Relaxed crystal structures

KOH·4H2O (P21/c), relaxed in r2SCAN+rVV10:
{"group": "P2_1/c", "cell": {"a": 6.83, "b": 10.944, "c": 7.088, "beta": 98.22}, "sites": [["K", "4e", 0.0835, 0.1567, 0.1484], ["O", "4e", 0.0506, 0.0775, 0.7773], ["O", "4e", 0.1577, 0.6633, 0.0561], ["O", "4e", 0.3414, 0.1836, 0.4777], ["O", "4e", 0.3737, 0.6353, 0.5144], ["O", "4e", 0.4301, -0.0008, 0.7171], ["H", "4e", 0.0299, 0.6027, 0.8425], ["H", "4e", 0.1789, 0.0552, 0.743], ["H", "4e", 0.2394, 0.7364, 0.0458], ["H", "4e", 0.2536, 0.5998, 0.1093], ["H", "4e", 0.3848, 0.12, 0.5757], ["H", "4e", 0.447, 0.245, 0.4865], ["H", "4e", 0.3929, 0.5872, 0.3983], ["H", "4e", 0.4389, 0.585, 0.6239], ["H", "4e", 0.4766, 0.0482, 0.3439]]}

KOH·H2O (Cmc21), relaxed in r2SCAN+rVV10:
{"group": "Cmc2_1", "cell": {"a": 3.785, "b": 10.18, "c": 6.356}, "sites": [["K", "4a", 0, 0.5917, 0.565], ["O", "4a", 0, 0.6921, -0.028], ["O", "4a", 0, 0.0903, 0.1972], ["H", "4a", 0, 0.1623, 0.2973], ["H", "8b", 0.2912, 0.1541, 0.0532]]}

K2Na(OH)3·6H2O (Cmm2), relaxed in r2SCAN+rVV10:
{"group": "Cmm2", "cell": {"a": 19.469, "b": 6.494, "c": 3.622}, "sites": [["Na", "2a", 0, 0, 0.62], ["K", "4d", 0.3352, 0, 0.4527], ["O", "4d", 0.1669, 0, 0.233], ["H", "4d", 0.1663, 0, 0.4986], ["O", "2b", 0, 0.5, 0.234], ["H", "2b", 0, 0.5, 0.4996], ["O", "8f", 0.08, 0.2405, -0.1207], ["O", "4c", 0.25, 0.25, -0.1229], ["H", "8f", 0.1105, 0.156, 0.0407], ["H", "8f", 0.0518, 0.3314, 0.0415], ["H", "8f", 0.2207, 0.1617, 0.0379]]}

KOH·4H2O (Amm2), relaxed in r2SCAN+rVV10:
{"group": "Amm2", "cell": {"a": 4.537, "b": 4.7, "c": 10.911}, "sites": [["K", "2b", 0.5, 0, 0.574], ["O", "2a", 0, 0, 0.013], ["O", "2a", 0, 0, 0.724], ["O", "2b", 0.5, 0, 0.2181], ["O", "2a", 0, 0, 0.3923], ["O", "2b", 0.5, 0, 0.9003], ["H", "2a", 0, 0, 0.1013], ["H", "4c", 0.1679, 0, 0.7792], ["H", "4c", 0.3319, 0, 0.274], ["H", "4d", 0, 0.1727, 0.4447], ["H", "4c", 0.3208, 0, 0.9539]]}

KOH·4H2O (Amm2), no spin, relaxed in r2SCAN+rVV10:
{"group": "Amm2", "cell": {"a": 4.677, "b": 4.543, "c": 10.956}, "sites": [["K", "2b", 0.5, 0, 0.574], ["O", "2a", 0, 0, 0.0094], ["O", "2a", 0, 0, 0.7126], ["O", "2b", 0.5, 0, 0.224], ["O", "2a", 0, 0, 0.3971], ["O", "2b", 0.5, 0, 0.888], ["H", "2a", 0, 0, 0.0973], ["H", "4d", 0, 0.1702, 0.7663], ["H", "4e", 0.5, 0.1657, 0.2809], ["H", "4d", 0, 0.1786, 0.4502], ["H", "4c", 0.326, 0, 0.9403]]}

KOH·4H2O (Cm), relaxed in r2SCAN+rVV10:
{"group": "Cm", "cell": {"a": 10.879, "b": 4.557, "c": 4.71, "beta": 91.59}, "sites": [["K", "2a", 0.574, 0, 0.5], ["O", "2a", 0.0077, 0, 0.0408], ["O", "2a", 0.7115, 0, 0.0014], ["O", "2a", 0.225, 0, 0.4725], ["O", "2a", 0.399, 0, -0.0387], ["O", "2a", 0.8856, 0, 0.5117], ["H", "2a", 0.0958, 0, 0.0703], ["H", "4b", 0.7656, 0.1697, 0.0008], ["H", "4b", 0.2815, 0.1656, 0.4968], ["H", "4b", 0.4504, 0.178, -0.0006], ["H", "2a", 0.9387, 0, 0.3393], ["H", "2a", 0.938, 0, 0.6858]]}

KOH·4H2O (Cm), relaxed in optB86b-vdW:
{"group": "Cm", "cell": {"a": 10.977, "b": 4.613, "c": 4.803, "beta": 91.69}, "sites": [["K", "2a", 0.574, 0, 0.5], ["O", "2a", 0.0027, 0, 0.0531], ["O", "2a", 0.7079, 0, -0.0008], ["O", "2a", 0.2252, 0, 0.4642], ["O", "2a", 0.3991, 0, -0.0547], ["O", "2a", 0.8816, 0, 0.5124], ["H", "2a", 0.0909, 0, 0.084], ["H", "4b", 0.7622, 0.1692, -0.0018], ["H", "4b", 0.2816, 0.1657, 0.4932], ["H", "4b", 0.4484, 0.1777, -0.0022], ["H", "2a", 0.9357, 0, 0.341], ["H", "2a", 0.9333, 0, 0.6857]]}

K2Sn(OH)6 (R32), relaxed in r2SCAN+rVV10:
{"group": "R32", "cell": {"a": 5.623, "c": 17.347}, "sites": [["K", "6c", 0, 0, 0.2044], ["Sn", "3a", 0, 0, 0], ["O", "18f", 0.0004, 0.5137, 0.2603], ["H", "18f", 0.0098, 0.1987, 0.3984]]}

KOH·4H2O (P1), no spin, relaxed in r2SCAN+rVV10:
{"group": "P1", "cell": {"a": 4.669, "b": 4.741, "c": 5.766, "alpha": 84.46, "beta": 74.77, "gamma": 85.84}, "sites": [["K", "1a", 0, 0, 0], ["O", "1a", 0.1272, 0.5299, 0.7504], ["O", "1a", 0.3745, 0.9874, 0.3402], ["O", "1a", 0.498, 0.5055, 0.1283], ["O", "1a", 0.613, 0.1138, 0.6896], ["O", "1a", 0.9205, 0.4991, 0.3442], ["H", "1a", 0.0555, 0.5717, 0.6058], ["H", "1a", 0.126, 0.491, 0.2385], ["H", "1a", 0.3133, 0.418, 0.6989], ["H", "1a", 0.4297, 0.1664, 0.2387], ["H", "1a", 0.4319, 0.8185, 0.2451], ["H", "1a", 0.5346, 0.0193, 0.575], ["H", "1a", 0.5668, 0.5176, 0.9551], ["H", "1a", 0.7637, 0.2306, 0.5775], ["H", "1a", 0.7692, 0.5028, 0.2471]]}

KOH·4H2O (I41md), no spin, relaxed in r2SCAN+rVV10:
{"group": "I4_1md", "cell": {"a": 4.616, "c": 21.857}, "sites": [["K", "4a", 0, 0, 0.537], ["O", "4a", 0, 0, 0.0049], ["O", "4a", 0, 0, 0.8564], ["O", "4a", 0, 0, 0.3622], ["O", "4a", 0, 0, 0.2005], ["O", "4a", 0, 0, 0.6931], ["H", "4a", 0, 0, 0.049], ["H", "8b", 0, 0.6673, 0.1333], ["H", "8b", 0, 0.6634, 0.6407], ["H", "8b", 0, 0.177, 0.2267], ["H", "8b", 0, 0.6753, 0.9696]]}

KOH·4H2O (P1), relaxed in r2SCAN+rVV10:
{"group": "P1", "cell": {"a": 4.67, "b": 4.742, "c": 5.766, "alpha": 84.46, "beta": 74.76, "gamma": 85.84}, "sites": [["K", "1a", 0, 0, 0], ["O", "1a", 0.1273, 0.5299, 0.7504], ["O", "1a", 0.3744, 0.9875, 0.3403], ["O", "1a", 0.4981, 0.5056, 0.1283], ["O", "1a", 0.6131, 0.1138, 0.6896], ["O", "1a", 0.9205, 0.4992, 0.3443], ["H", "1a", 0.0556, 0.5716, 0.6058], ["H", "1a", 0.126, 0.4911, 0.2385], ["H", "1a", 0.3134, 0.418, 0.699], ["H", "1a", 0.4297, 0.1665, 0.2387], ["H", "1a", 0.4319, 0.8186, 0.2452], ["H", "1a", 0.5347, 0.0193, 0.575], ["H", "1a", 0.5669, 0.5176, 0.9552], ["H", "1a", 0.7638, 0.2306, 0.5775], ["H", "1a", 0.7692, 0.5029, 0.2472]]}
